Relaxed structures: InAlS2Se

Sheets with different numbers of (010) layers were taken from layered InAlS2Se, stacked as in the bulk. Indices refer to the conventional cell of the ordered crystal (Cmc21). Each sheet stands free in vacuum, and its atoms and in-plane lattice relaxed.

A sheet of InAlS2Se (Cmc21), 1 layer, relaxed in HSE06+D3 (VASP):
10
Lattice="3.8332 0 0 0 6.1836 0 0 0 20.428" pbc="T T F"
Se 0 1.828 6.517
S 1.917 4.956 7.485
Al 1.917 2.745 7.633
In 0 0.009 8.609
S 1.917 1.622 9.622
S 0 4.714 10.806
In 1.917 3.101 11.819
Al 0 5.837 12.795
S 0 1.864 12.943
Se 1.917 4.92 13.911

A sheet of InAlS2Se (Cmc21), 1 layer, relaxed in rev-vdW-DF2 (Quantum ESPRESSO):
10
Lattice="3.8585 0 0 0 6.238 0 0 0 20.428" pbc="T T F"
Se 0 1.847 6.495
S 1.929 5.002 7.43
Al 1.929 2.776 7.634
In 0 0.002 8.593
S 1.929 1.631 9.634
S 0 4.75 10.794
In 1.929 3.121 11.835
Al 0 5.895 12.794
S 0 1.883 12.998
Se 1.929 4.966 13.933

A sheet of InAlS2Se (Cmc21), 1 layer, relaxed in r2SCAN+D3(BJ) (VASP):
10
Lattice="3.8338 0 0 0 6.1959 0 0 0 20.428" pbc="T T F"
Se 0 1.837 6.515
S 1.917 4.959 7.476
Al 1.917 2.75 7.635
In 0 0.008 8.607
S 1.917 1.627 9.627
S 0 4.725 10.801
In 1.917 3.106 11.821
Al 0 5.848 12.793
S 0 1.861 12.952
Se 1.917 4.935 13.913

A sheet of InAlS2Se (Cmc21), 2 layers, relaxed in HSE06+D3 (VASP):
20
Lattice="3.8354 0 0 0 6.1828 0 0 0 30.1869" pbc="T T F"
Se 0 1.829 6.41
S 1.918 4.956 7.375
Al 1.918 2.745 7.526
In 0 0.009 8.499
S 1.918 1.621 9.514
S 0 4.713 10.694
In 1.918 3.1 11.709
Al 0 5.836 12.682
S 0 1.863 12.83
Se 1.918 4.917 13.793
Se 1.918 1.825 16.394
S 0 4.954 17.357
Al 0 2.745 17.505
In 1.918 0.009 18.478
S 0 1.622 19.493
S 1.918 4.713 20.673
In 0 3.101 21.688
Al 1.918 5.837 22.661
S 1.918 1.864 22.812
Se 0 4.92 23.777

A sheet of InAlS2Se (Cmc21), 2 layers, relaxed in rev-vdW-DF2 (Quantum ESPRESSO):
20
Lattice="3.8652 0 0 0 6.238 0 0 0 30.1869" pbc="T T F"
Se 0 1.849 6.483
S 1.933 5.002 7.418
Al 1.933 2.776 7.621
In 0 0.002 8.579
S 1.933 1.63 9.62
S 0 4.752 10.78
In 1.933 3.121 11.816
Al 0 5.895 12.781
S 0 1.884 12.978
Se 1.933 4.961 13.916
Se 1.933 1.842 16.271
S 0 5.003 17.209
Al 0 2.776 17.406
In 1.933 0.002 18.371
S 0 1.633 19.407
S 1.933 4.749 20.567
In 0 3.121 21.608
Al 1.933 5.895 22.566
S 1.933 1.883 22.769
Se 0 4.968 23.704

A sheet of InAlS2Se (Cmc21), 2 layers, relaxed in r2SCAN+D3(BJ) (VASP):
20
Lattice="3.8376 0 0 0 6.1945 0 0 0 30.1869" pbc="T T F"
Se 0 1.838 6.505
S 1.919 4.96 7.465
Al 1.919 2.751 7.623
In 0 0.008 8.596
S 1.919 1.627 9.615
S 0 4.726 10.787
In 1.919 3.105 11.804
Al 0 5.847 12.779
S 0 1.861 12.931
Se 1.919 4.928 13.891
Se 1.919 1.831 16.296
S 0 4.958 17.256
Al 0 2.75 17.408
In 1.919 0.008 18.383
S 0 1.628 19.4
S 1.919 4.724 20.572
In 0 3.105 21.591
Al 1.919 5.848 22.564
S 1.919 1.862 22.722
Se 0 4.935 23.682
